Relaxed structures from a DFT study of Ru on Al's site in a stack of amorphous Al2O3 between Ru(0001) electrodes

They can include metastable forms and reference structures, such as a clean host or a free molecule. Learned potentials proposed many of the starting structures, and made any amorphous part.

A periodic cell (Al55O84Ru76), relaxed in r2SCAN:
215
Lattice="9.7515 0 0 0.3751 9.7442 0 0.039 -0.5959 27.3026" pbc="T T T"
Ru 3.364 0.367 0.034
Ru 8.597 1.661 0.014
Ru 4.04 2.917 0.029
Ru 9.379 4.222 0.011
Ru 2.171 4.954 0.049
Ru 4.801 5.514 0
Ru 0.36 6.8 0.031
Ru 2.973 7.517 0.002
Ru 5.552 8.173 0.047
Ru 5.984 0.993 0.069
Ru 1.462 2.321 0.052
Ru 8.209 3.161 2.049
Ru 6.348 5.121 2.034
Ru 7.096 7.718 2.049
Ru 7.478 0.564 2.081
Ru 0.331 1.203 2.067
Ru 2.967 1.872 2.125
Ru 5.579 2.539 2.088
Ru 1.063 3.808 2.137
Ru 3.707 4.453 2.096
Ru 8.972 5.764 2.081
Ru 1.839 6.426 2.076
Ru 4.451 7.053 2.076
Ru 9.725 8.356 2.067
Ru 2.581 9.023 2.063
Ru 5.21 9.654 2.083
Ru 3.337 0.346 4.233
Ru 5.966 1.01 4.222
Ru 8.6 1.656 4.22
Ru 4.091 2.95 4.231
Ru 6.72 3.596 4.209
Ru 9.325 4.245 4.226
Ru 2.216 4.893 4.232
Ru 4.846 5.555 4.201
Ru 7.463 6.201 4.224
Ru 0.324 6.851 4.218
Ru 2.976 7.51 4.207
Ru 5.593 8.14 4.213
Ru 8.229 8.795 4.217
Ru 1.091 9.449 4.234
Ru 1.468 2.289 4.251
Ru 4.836 -0.106 6.349
Ru 7.452 0.575 6.344
Ru 5.606 2.505 6.35
Ru 6.325 5.088 6.312
Ru 1.833 6.416 6.318
Ru 0.326 1.207 6.394
Ru 2.959 1.853 6.415
Ru 8.226 3.161 6.388
Ru 1.073 3.808 6.399
Ru 3.709 4.464 6.366
Ru 8.98 5.751 6.37
Ru 4.475 7.055 6.395
Ru 7.074 7.708 6.379
Ru 9.72 8.354 6.371
Ru 2.585 9.008 6.386
Ru 5.917 0.963 8.414
Ru 8.576 1.561 8.445
Ru 4.093 2.965 8.405
Ru 6.682 3.6 8.4
Ru 2.237 4.92 8.412
Ru 4.827 5.556 8.413
Ru 7.481 6.117 8.403
Ru 2.926 7.447 8.413
Ru 8.317 8.787 8.437
Ru 1.134 9.438 8.426
Ru 3.34 0.314 8.456
Ru 1.483 2.271 8.474
Ru 9.363 4.289 8.479
Ru 0.286 6.857 8.484
Ru 5.565 8.131 8.518
O 4.771 -0.064 9.924
O 6.281 3.49 10.287
Ru 7.884 7.314 10.36
O 8.569 1.187 10.507
Al 2.671 4.014 10.68
O 1.526 2.518 11.03
Al 9.491 2.513 11.149
O 8.952 4.215 11.064
Al 7.137 4.567 11.346
O 7.159 8.857 11.452
O 6.466 6.162 11.604
Al 5.174 -0.029 11.704
O 3.996 3.677 11.873
O 1.868 5.064 11.937
Al 7.796 0.509 11.994
O 9.086 6.785 12.147
Al 9.902 5.252 12.192
O 3.807 1.011 12.377
O 6.24 1.291 12.369
Al 2.277 1.805 12.468
Al 5.368 2.798 12.741
O 9.086 1.997 12.808
O 4.857 8.472 12.818
O 6.923 3.737 12.899
Al 5.673 6.895 12.982
O 1.537 0.386 13.219
Al 3.1 4.608 13.241
O 8.945 9.285 13.308
O 4.262 5.98 13.489
Al 3.21 -0.281 13.671
Al 8.706 7.597 13.681
O 2.356 2.957 13.77
O 9.474 4.517 13.779
Al 9.677 0.697 14.043
Al 8.17 3.253 14.155
O 7.015 7.232 14.217
O 4.838 3.241 14.402
O 2.316 5.268 14.745
O 9.971 7.039 14.868
O 3.161 8.203 14.969
O 8.504 1.68 15.119
Al 0.604 5.268 15.126
O 3.662 0.752 15.159
Al 3.324 2.526 15.227
Al 3.606 6.423 15.198
O 0.507 -0.101 15.571
O 7.331 4.056 15.589
O 5.244 5.977 15.842
Al 5.545 4.176 15.877
Al 6.625 7.325 15.99
Al 1.227 7.941 16.056
O 1.869 2.34 16.412
O 7.923 8.675 16.436
Al 3.827 9.239 16.369
Al 7.725 0.724 16.466
O 3.963 3.565 16.614
O 9.768 4.782 16.624
O 6.21 1.431 16.837
O 2.559 6.804 16.761
Al 0.869 1.018 16.875
O 5.276 8.38 16.867
Al 8.121 4.616 17.143
O 7.503 6.371 17.335
O 2.118 -0.155 17.598
O 0.453 8.014 17.686
O 9.064 1.21 17.758
Al 2.681 3.107 17.803
O 6.179 4.013 17.81
Al 8.505 7.703 18.075
Al 5.634 2.304 18.161
Al 2.987 6.269 18.349
Al 5.636 7.916 18.534
O 4.728 6.386 18.621
O 3.909 1.991 18.655
O 8.632 3.968 18.829
O 2.559 4.65 18.815
Al 1.513 8.73 18.942
O 1.244 2.571 18.999
O 7.222 8.59 19.019
Al 9.214 2.284 19.21
Al 5.637 5.014 19.164
O 6.633 1.694 19.602
O 2.55 7.448 19.573
O 4.908 8.944 19.742
O 9.053 6.819 19.759
Al 1.67 3.886 20.136
O 10.065 9.185 20.132
Al 8.52 5.156 20.221
O 6.763 5.876 20.177
Al 6.143 0.029 20.258
Al 3.434 1.478 20.269
O 5.035 3.865 20.287
O 2.272 0.174 20.53
Al 3.58 8.253 20.819
Al 6.262 2.886 20.934
O 9.422 1.84 21.036
Al 8.911 8.088 21.043
O 2.702 2.888 21.155
O 7.783 3.825 21.198
O 0.538 4.77 21.158
O 4.848 1.052 21.291
Al 0.723 0.393 21.539
O 7.283 -0.408 21.561
Al 6.313 6.23 21.848
O 4.903 7.324 21.82
O 7.969 6.796 22.293
O 2.603 8.035 22.323
Al 8.43 2.624 22.36
O 6.509 2.387 22.613
O 9.907 8.814 22.57
Al 2.659 2.736 22.887
Al 0.608 4.809 22.944
O 1.648 1.296 23.032
Al 5.035 0.947 23.059
O 5.962 5.077 23.147
Al 7.958 -0.154 23.319
Al 4.132 7.746 23.414
O 4.22 2.444 23.593
O 9.122 3.774 23.569
O 2.155 4.254 23.585
Al 1.455 7.778 23.647
O 3.785 -0.216 23.713
O 8.672 1.403 23.702
O 0.414 6.35 23.737
Al 5.67 3.455 23.887
O 6.297 0.215 23.956
Al 8.473 6.708 24.006
Al 2.286 0.412 24.45
O 2.979 6.773 24.402
O 5.621 7.444 24.417
O 8.289 8.316 24.656
Al 5.94 5.797 24.884
Al 8.571 2.691 24.994
Al 2.896 5.125 25.037
O 1.522 8.951 24.97
O 4.642 4.603 25.121
O 6.823 3.048 25.157
O 7.66 5.714 25.161
Al 6.576 8.751 25.205
O 2.842 1.32 25.839
Ru 1.136 8.834 27.221
Ru 6.746 2.989 27.271
Ru 7.556 5.634 27.293
Ru 8.283 8.243 27.3

A periodic cell (Al55O84Ru76), relaxed in r2SCAN:
215
Lattice="9.7515 0 0 0.3751 9.7442 0 0.039 -0.5959 27.3026" pbc="T T T"
Ru 3.362 0.366 0.024
Ru 8.596 1.66 0.003
Ru 1.457 2.322 0.039
Ru 4.039 2.917 0.015
Ru 9.373 4.222 0.003
Ru 2.169 4.95 0.038
Ru 0.359 6.8 0.019
Ru 5.553 8.172 0.043
Ru 5.976 0.99 0.063
Ru 8.205 3.156 2.035
Ru 6.343 5.119 2.026
Ru 7.093 7.717 2.041
Ru 2.58 9.022 2.046
Ru 7.476 0.559 2.069
Ru 0.329 1.202 2.054
Ru 2.965 1.872 2.108
Ru 5.578 2.541 2.076
Ru 1.06 3.804 2.122
Ru 3.704 4.452 2.086
Ru 8.969 5.763 2.069
Ru 1.842 6.425 2.06
Ru 4.452 7.052 2.067
Ru 9.72 8.358 2.055
Ru 5.208 9.653 2.076
Ru 3.325 0.347 4.217
Ru 5.972 1.01 4.204
Ru 8.592 1.65 4.211
Ru 1.469 2.29 4.234
Ru 4.09 2.947 4.215
Ru 6.717 3.594 4.194
Ru 9.323 4.234 4.208
Ru 2.215 4.893 4.216
Ru 4.851 5.553 4.185
Ru 7.461 6.193 4.205
Ru 0.329 6.854 4.18
Ru 2.975 7.512 4.193
Ru 5.595 8.137 4.214
Ru 8.222 8.796 4.209
Ru 1.087 9.444 4.223
Ru 4.827 -0.085 6.322
Ru 5.604 2.505 6.34
Ru 6.327 5.093 6.321
Ru 9.012 5.761 6.297
Ru 1.826 6.423 6.319
Ru 7.452 0.568 6.357
Ru 0.321 1.214 6.378
Ru 2.953 1.863 6.391
Ru 8.22 3.161 6.377
Ru 1.074 3.803 6.379
Ru 3.714 4.469 6.351
Ru 4.469 7.059 6.371
Ru 7.08 7.689 6.394
Ru 9.713 8.344 6.354
Ru 2.579 9.016 6.369
Ru 3.323 0.354 8.434
Ru 5.906 0.967 8.406
Ru 8.576 1.575 8.439
Ru 4.077 2.966 8.387
Ru 6.668 3.586 8.414
Ru 2.246 4.916 8.399
Ru 4.839 5.578 8.407
Ru 7.527 6.027 8.365
Ru 0.351 6.836 8.409
Ru 2.928 7.444 8.396
Ru 8.297 8.823 8.422
Ru 1.105 9.43 8.404
Ru 1.476 2.273 8.459
Ru 9.385 4.279 8.472
Ru 5.464 8.188 8.499
O 4.717 0.015 9.928
Ru 7.095 7.362 10.123
O 6.371 3.539 10.319
O 8.564 1.143 10.489
Al 2.683 3.996 10.69
O 1.511 2.51 11.036
Al 9.47 2.493 11.132
O 8.994 4.217 11.056
Al 7.216 4.637 11.373
O 7.094 8.902 11.423
Al 5.121 0.015 11.723
O 6.404 6.177 11.662
O 4.027 3.685 11.871
O 1.898 5.043 11.949
Al 7.76 0.512 12.001
Al 9.936 5.215 12.246
O 9.096 6.685 12.244
O 3.72 0.957 12.354
O 6.202 1.336 12.371
Al 2.224 1.782 12.483
Al 5.421 2.886 12.735
O 9.04 1.962 12.785
O 6.967 3.799 12.92
O 4.86 8.486 12.86
Al 5.654 6.915 13.063
O 1.487 0.372 13.249
Al 3.116 4.593 13.259
O 8.888 9.26 13.314
O 4.245 5.988 13.522
Al 3.174 -0.291 13.68
Al 8.713 7.553 13.685
O 2.37 2.942 13.765
O 9.532 4.43 13.825
Al 9.628 0.665 14.049
Al 8.181 3.25 14.183
O 7.011 7.226 14.256
O 4.841 3.272 14.397
O 2.323 5.238 14.775
O 9.959 7.016 14.921
O 3.133 8.199 14.991
O 8.484 1.67 15.122
O 3.656 0.746 15.158
Al 3.33 2.519 15.224
Al 0.611 5.248 15.164
Al 3.588 6.416 15.228
O 0.47 -0.111 15.588
O 7.332 4.055 15.611
Al 5.545 4.181 15.893
O 5.233 5.978 15.868
Al 6.623 7.328 16.018
Al 1.216 7.937 16.079
O 1.866 2.337 16.41
Al 3.819 9.241 16.376
Al 7.716 0.721 16.481
O 7.911 8.675 16.473
O 3.974 3.537 16.623
O 9.77 4.767 16.663
O 6.2 1.431 16.844
O 2.547 6.795 16.782
Al 0.857 1.018 16.874
O 5.265 8.382 16.882
Al 8.118 4.616 17.164
O 7.498 6.369 17.357
O 2.108 -0.153 17.602
O 0.447 8.016 17.71
O 9.055 1.217 17.763
Al 2.675 3.1 17.805
O 6.17 4.014 17.827
Al 8.498 7.706 18.093
Al 5.618 2.305 18.163
Al 2.975 6.268 18.369
Al 5.624 7.92 18.55
O 4.716 6.391 18.641
O 3.898 1.988 18.667
O 8.62 3.965 18.849
O 2.558 4.643 18.82
O 1.237 2.569 19.002
O 7.21 8.586 19.046
Al 1.506 8.739 18.957
Al 9.209 2.285 19.215
Al 5.626 5.018 19.177
O 6.612 1.698 19.612
O 2.535 7.447 19.589
O 4.891 8.951 19.749
O 9.048 6.82 19.774
Al 1.664 3.882 20.139
O 10.047 9.192 20.141
Al 8.513 5.159 20.232
O 6.758 5.879 20.184
Al 6.129 0.035 20.272
Al 3.422 1.469 20.275
O 5.022 3.878 20.308
O 2.253 0.169 20.533
Al 3.569 8.252 20.827
Al 6.254 2.896 20.939
O 9.412 1.846 21.041
Al 8.895 8.093 21.049
O 2.692 2.881 21.158
O 7.773 3.834 21.214
O 0.534 4.769 21.161
O 4.83 1.044 21.303
Al 0.707 0.397 21.545
O 7.271 -0.401 21.575
O 4.892 7.323 21.823
Al 6.303 6.23 21.852
O 7.956 6.803 22.301
O 2.595 8.034 22.333
Al 8.42 2.626 22.365
O 6.499 2.384 22.614
O 9.896 8.814 22.577
Al 2.651 2.734 22.889
Al 0.603 4.809 22.945
O 1.639 1.295 23.034
Al 5.027 0.946 23.067
O 5.953 5.075 23.148
Al 7.949 -0.152 23.327
Al 4.123 7.744 23.418
O 4.211 2.442 23.598
O 9.119 3.774 23.573
O 2.152 4.256 23.582
O 3.778 -0.219 23.72
O 8.666 1.404 23.705
O 0.406 6.35 23.741
Al 1.444 7.779 23.651
Al 5.662 3.454 23.885
O 6.289 0.219 23.967
Al 8.466 6.71 24.008
Al 2.277 0.41 24.448
O 2.973 6.776 24.416
O 5.616 7.441 24.412
O 8.282 8.316 24.668
Al 5.934 5.795 24.881
Al 8.567 2.694 24.994
Al 2.889 5.121 25.034
O 1.511 8.953 24.972
O 4.637 4.601 25.119
O 6.817 3.047 25.153
O 7.654 5.711 25.157
Al 6.562 8.748 25.205
O 2.839 1.32 25.832
Ru 1.133 8.83 27.215
Ru 6.741 2.989 27.261
Ru 4.835 4.914 27.296
Ru 7.551 5.633 27.285
Ru 3.007 6.919 27.29
Ru 8.277 8.241 27.282

A periodic cell (Al55O84Ru76), relaxed in r2SCAN:
215
Lattice="9.7515 0 0 0.3751 9.7442 0 0.039 -0.5959 27.3026" pbc="T T T"
Ru 3.355 0.294 0.029
Ru 8.583 1.588 0.009
Ru 4.036 2.845 0.019
Ru 9.369 4.151 0.008
Ru 2.159 4.887 0.038
Ru 4.794 5.447 -0.001
Ru 0.35 6.727 0.029
Ru 2.961 7.446 0.004
Ru 5.544 8.1 0.043
Ru 5.969 0.923 0.074
Ru 1.448 2.251 0.052
Ru 8.197 3.08 2.046
Ru 6.337 5.045 2.028
Ru 7.468 0.484 2.081
Ru 0.318 1.126 2.062
Ru 2.955 1.79 2.117
Ru 5.569 2.462 2.087
Ru 1.055 3.732 2.131
Ru 3.695 4.38 2.088
Ru 8.958 5.692 2.083
Ru 1.828 6.348 2.071
Ru 4.44 6.976 2.07
Ru 7.088 7.644 2.05
Ru 9.712 8.279 2.065
Ru 2.57 8.946 2.063
Ru 5.198 9.576 2.083
Ru 3.326 0.259 4.228
Ru 5.954 0.92 4.215
Ru 8.593 1.569 4.216
Ru 1.454 2.202 4.242
Ru 4.071 2.873 4.198
Ru 6.711 3.508 4.196
Ru 9.315 4.165 4.209
Ru 2.21 4.814 4.228
Ru 4.834 5.475 4.19
Ru 7.453 6.12 4.219
Ru 0.31 6.763 4.221
Ru 2.973 7.423 4.212
Ru 5.586 8.057 4.211
Ru 8.213 8.702 4.229
Ru 1.082 9.364 4.231
Ru 7.435 0.486 6.337
Ru 5.58 2.393 6.324
Ru 6.307 4.986 6.277
Ru 1.817 6.329 6.315
Ru 5.21 9.546 6.343
Ru 0.312 1.114 6.394
Ru 2.94 1.755 6.385
Ru 8.221 3.063 6.367
Ru 1.067 3.718 6.373
Ru 3.703 4.388 6.359
Ru 8.948 5.674 6.39
Ru 4.474 6.957 6.412
Ru 7.075 7.601 6.424
Ru 9.718 8.269 6.365
Ru 2.584 8.915 6.388
Ru 5.918 0.912 8.433
Ru 4.045 2.865 8.373
Ru 6.695 3.42 8.354
Ru 2.218 4.84 8.385
Ru 2.934 7.35 8.409
Ru 8.312 8.72 8.443
Ru 1.143 9.348 8.423
Ru 3.335 0.242 8.455
Ru 8.554 1.496 8.456
Ru 1.476 2.181 8.451
Ru 9.387 4.191 8.452
Ru 4.845 5.41 8.455
Ru 7.45 5.954 8.471
Ru 10.015 6.754 8.471
Ru 5.56 8.085 8.53
O 4.759 -0.061 9.947
O 6.338 4.636 9.877
Ru 7.915 7.486 10.358
O 8.616 1.259 10.536
Al 2.715 4.079 10.665
O 1.552 2.606 11.064
O 8.943 4.308 11.075
Al 9.515 2.608 11.156
Al 7.174 4.813 11.419
O 7.171 8.961 11.512
Al 5.193 0.074 11.708
O 6.557 6.394 11.718
O 4.066 3.804 11.857
O 1.904 5.154 11.908
Al 7.824 0.599 12.004
Al 9.939 5.358 12.171
O 9.151 6.902 12.153
O 6.272 1.422 12.299
O 3.872 1.189 12.446
Al 2.295 1.916 12.5
O 9.108 2.11 12.827
Al 5.323 2.839 12.79
O 6.896 3.811 12.829
O 4.858 8.62 12.856
Al 5.689 7.06 13.05
Al 3.124 4.746 13.22
O 1.573 0.5 13.254
O 8.978 9.39 13.321
O 4.289 6.102 13.505
Al 3.233 -0.156 13.73
Al 8.728 7.699 13.684
O 2.401 3.09 13.776
O 9.474 4.627 13.759
Al 9.693 0.802 14.069
Al 8.175 3.343 14.13
O 7.04 7.369 14.262
O 4.876 3.313 14.447
O 2.318 5.399 14.713
O 9.975 7.141 14.89
O 3.187 8.309 15.008
O 8.498 1.772 15.124
Al 0.609 5.369 15.113
O 3.682 0.862 15.207
Al 3.618 6.521 15.219
Al 3.334 2.638 15.251
O 0.515 -0.009 15.592
O 7.345 4.157 15.567
Al 5.561 4.27 15.903
O 5.262 6.072 15.854
Al 6.651 7.42 16.023
Al 1.239 8.031 16.08
O 1.873 2.424 16.418
Al 3.853 9.339 16.41
Al 7.738 0.806 16.479
O 7.942 8.759 16.479
O 3.945 3.694 16.627
O 9.791 4.852 16.61
O 6.215 1.503 16.841
O 2.564 6.871 16.769
Al 0.883 1.099 16.904
O 5.293 8.46 16.899
Al 8.147 4.689 17.132
O 7.523 6.44 17.346
O 2.129 -0.077 17.618
O 0.472 8.091 17.71
O 9.069 1.284 17.768
Al 2.683 3.184 17.814
O 6.188 4.07 17.798
Al 8.525 7.77 18.098
Al 5.645 2.359 18.177
Al 2.983 6.323 18.353
O 3.909 2.042 18.643
O 4.729 6.432 18.624
Al 5.643 7.956 18.555
O 8.639 4.027 18.822
O 2.554 4.71 18.839
O 1.249 2.623 19.002
O 7.226 8.627 19.049
Al 1.532 8.806 18.974
Al 9.216 2.346 19.223
Al 5.641 5.06 19.159
O 6.632 1.732 19.611
O 2.551 7.494 19.579
O 9.059 6.856 19.767
O 4.905 8.985 19.753
O 10.05 9.224 20.145
Al 1.676 3.927 20.153
Al 8.521 5.198 20.228
O 6.763 5.911 20.181
Al 6.143 0.069 20.273
Al 3.43 1.508 20.255
O 5.038 3.893 20.262
O 2.255 0.206 20.507
Al 3.582 8.281 20.824
Al 6.26 2.927 20.938
O 9.427 1.879 21.039
Al 8.903 8.119 21.052
O 2.706 2.913 21.158
O 7.785 3.852 21.192
O 0.536 4.8 21.168
O 4.836 1.083 21.292
Al 0.713 0.419 21.549
O 7.277 -0.377 21.576
O 4.895 7.339 21.815
Al 6.308 6.249 21.856
O 7.962 6.815 22.297
O 2.598 8.069 22.32
Al 8.421 2.643 22.362
O 6.508 2.407 22.608
O 9.899 8.826 22.575
Al 2.657 2.741 22.889
O 1.648 1.3 23.028
Al 0.601 4.817 22.953
Al 5.031 0.956 23.06
O 5.952 5.085 23.143
Al 7.953 -0.142 23.331
Al 4.127 7.751 23.411
O 4.216 2.449 23.597
O 9.11 3.788 23.571
O 2.144 4.251 23.591
Al 1.45 7.779 23.638
O 3.785 -0.211 23.709
O 8.673 1.415 23.699
O 0.405 6.358 23.74
Al 5.665 3.462 23.893
O 6.292 0.228 23.96
Al 8.464 6.713 24.011
Al 2.28 0.404 24.443
O 2.975 6.761 24.372
O 5.615 7.449 24.412
O 8.278 8.32 24.662
Al 5.931 5.804 24.891
Al 8.568 2.7 24.996
Al 2.893 5.123 25.037
O 1.521 8.941 24.965
O 4.64 4.598 25.115
O 6.816 3.031 25.156
O 7.653 5.705 25.155
Al 6.563 8.759 25.205
O 2.837 1.286 25.843
Ru 1.126 8.767 27.223
Ru 6.731 2.921 27.267
Ru 7.542 5.57 27.292
Ru 8.27 8.174 27.3

A periodic cell (Al55O84Ru76), relaxed in r2SCAN:
215
Lattice="9.7515 0 0 0.3751 9.7442 0 0.039 -0.5959 27.3026" pbc="T T T"
Ru 3.427 0.317 0.025
Ru 8.655 1.612 0.007
Ru 1.526 2.272 0.049
Ru 4.106 2.866 0.028
Ru 9.44 4.171 0.002
Ru 2.228 4.902 0.048
Ru 4.858 5.47 0.003
Ru 0.419 6.752 0.021
Ru 5.619 8.119 0.045
Ru 6.047 0.949 0.071
Ru 8.275 3.107 2.04
Ru 6.41 5.069 2.032
Ru 7.16 7.668 2.044
Ru 7.543 0.51 2.079
Ru 0.395 1.147 2.059
Ru 3.032 1.816 2.12
Ru 5.643 2.488 2.087
Ru 1.129 3.754 2.132
Ru 3.77 4.398 2.095
Ru 9.037 5.71 2.07
Ru 1.903 6.37 2.069
Ru 4.516 7.002 2.073
Ru 9.786 8.303 2.055
Ru 2.644 8.972 2.055
Ru 5.273 9.602 2.082
Ru 3.403 0.29 4.23
Ru 6.034 0.947 4.212
Ru 8.666 1.596 4.21
Ru 1.538 2.232 4.244
Ru 4.154 2.893 4.223
Ru 6.797 3.53 4.2
Ru 9.395 4.189 4.214
Ru 2.283 4.835 4.23
Ru 4.908 5.503 4.193
Ru 7.538 6.15 4.21
Ru 0.391 6.794 4.207
Ru 3.046 7.45 4.197
Ru 5.662 8.081 4.208
Ru 8.297 8.734 4.216
Ru 1.158 9.391 4.23
Ru 7.52 0.512 6.349
Ru 5.675 2.426 6.332
Ru 6.407 5.036 6.273
Ru 1.906 6.36 6.318
Ru 5.281 9.577 6.348
Ru 0.397 1.145 6.391
Ru 3.025 1.795 6.411
Ru 8.325 3.095 6.369
Ru 1.147 3.749 6.391
Ru 3.774 4.405 6.352
Ru 9.05 5.688 6.363
Ru 4.541 7.006 6.396
Ru 7.139 7.642 6.391
Ru 9.791 8.293 6.362
Ru 2.658 8.945 6.38
Ru 6.767 3.549 8.33
Ru 5.986 0.889 8.416
Ru 8.632 1.505 8.436
Ru 4.209 2.934 8.412
Ru 2.297 4.865 8.392
Ru 4.939 5.432 8.393
Ru 7.565 6.045 8.398
Ru 3.005 7.401 8.41
Ru 8.383 8.738 8.434
Ru 1.211 9.37 8.418
Ru 3.397 0.267 8.453
Ru 1.556 2.205 8.46
Ru 9.424 4.22 8.512
Ru 0.358 6.796 8.463
Ru 5.612 8.094 8.522
O 5.601 3.941 9.922
O 4.76 -0.046 9.968
Ru 7.771 7.308 10.303
O 8.583 1.157 10.525
Al 2.593 4.075 10.675
O 9.167 4.17 10.759
O 1.587 2.517 11.053
Al 9.509 2.508 11.124
Al 5.822 4.619 11.51
O 7.06 8.794 11.518
O 6.111 6.297 11.598
Al 5.129 -0.006 11.719
Al 7.758 0.429 11.928
O 4.098 3.931 11.943
O 1.786 5.118 11.929
Al 9.746 5.249 12.021
O 8.937 6.793 12.071
O 6.256 1.232 12.412
O 3.861 1.255 12.488
Al 2.223 1.885 12.544
O 9.101 2.103 12.817
O 6.667 3.693 12.753
O 4.699 8.614 12.864
Al 5.207 2.552 12.95
Al 5.55 7.066 13.043
O 8.97 9.302 13.239
O 1.513 0.466 13.259
Al 2.972 4.781 13.25
O 4.172 6.095 13.565
Al 8.621 7.626 13.607
O 9.333 4.593 13.659
Al 3.108 -0.209 13.792
O 2.379 3.087 13.786
Al 8.035 3.308 14.021
Al 9.574 0.77 14.055
O 6.925 7.345 14.214
O 4.841 3.156 14.554
O 2.184 5.396 14.738
O 9.854 7.105 14.841
Al 0.456 5.323 15.034
O 8.31 1.703 15.054
O 3.041 8.268 15.051
O 3.576 0.816 15.23
Al 3.256 2.611 15.307
Al 3.516 6.471 15.287
O 7.27 4.154 15.466
O 0.422 -0.026 15.576
Al 5.503 4.226 15.904
O 5.184 6.041 15.866
Al 6.561 7.385 16.002
Al 1.153 7.988 16.023
O 1.796 2.382 16.43
Al 7.596 0.801 16.478
O 9.693 4.785 16.544
O 7.817 8.742 16.459
Al 3.74 9.314 16.453
O 3.842 3.723 16.657
O 2.494 6.832 16.817
Al 0.781 1.07 16.909
O 5.187 8.433 16.892
O 6.114 1.518 16.955
Al 8.056 4.635 17.079
O 7.454 6.405 17.319
O 2.017 -0.108 17.64
O 8.964 1.265 17.735
O 6.203 4.095 17.684
O 0.37 8.036 17.654
Al 2.597 3.144 17.837
Al 8.433 7.732 18.067
Al 5.587 2.434 18.299
Al 2.949 6.265 18.385
O 3.82 1.967 18.616
Al 5.548 7.987 18.553
O 4.698 6.419 18.657
O 8.564 4.016 18.812
O 2.493 4.665 18.878
Al 1.429 8.705 18.917
O 1.139 2.584 19.005
O 7.157 8.582 19.035
Al 5.709 5.076 19.071
Al 9.066 2.297 19.229
O 6.785 1.683 19.616
O 2.515 7.484 19.572
O 9.018 6.844 19.76
O 4.858 9.03 19.763
O 5.164 3.679 19.939
O 10.043 9.212 20.134
Al 1.601 3.854 20.165
Al 8.503 5.172 20.231
O 6.733 5.86 20.219
Al 6.171 0.051 20.258
Al 3.434 1.459 20.254
O 2.271 0.198 20.626
Al 3.537 8.278 20.832
Al 6.29 2.849 20.937
O 9.406 1.86 21.061
O 2.733 2.908 21.138
Al 8.915 8.094 21.067
O 7.783 3.825 21.205
O 0.509 4.784 21.179
O 4.915 1.153 21.251
O 7.275 -0.413 21.577
Al 0.702 0.426 21.555
O 4.893 7.349 21.784
Al 6.312 6.278 21.878
O 7.985 6.8 22.301
O 2.588 7.974 22.329
Al 8.434 2.643 22.389
O 6.522 2.407 22.634
O 9.911 8.827 22.575
Al 2.668 2.753 22.878
Al 5.058 0.968 23.043
Al 0.612 4.821 22.963
O 1.637 1.336 23.052
O 5.935 5.081 23.125
Al 7.96 -0.145 23.338
Al 4.132 7.745 23.393
O 3.782 -0.204 23.632
O 4.229 2.455 23.579
O 9.134 3.783 23.591
O 2.175 4.276 23.571
O 8.678 1.408 23.715
Al 1.463 7.776 23.669
O 0.42 6.357 23.765
Al 5.679 3.469 23.909
O 6.296 0.225 23.966
Al 8.476 6.709 24.02
O 5.655 7.454 24.332
Al 2.309 0.424 24.435
O 3.011 6.779 24.432
O 8.295 8.319 24.664
Al 5.929 5.827 24.895
Al 8.589 2.69 25.014
Al 2.915 5.119 25.043
O 1.551 8.963 24.966
O 4.664 4.595 25.12
O 7.651 5.696 25.142
O 6.838 3.032 25.164
Al 6.57 8.742 25.203
O 2.914 1.278 25.835
Ru 1.196 8.791 27.219
Ru 6.798 2.944 27.271
Ru 7.61 5.59 27.286
Ru 3.072 6.873 27.298
Ru 8.338 8.192 27.293
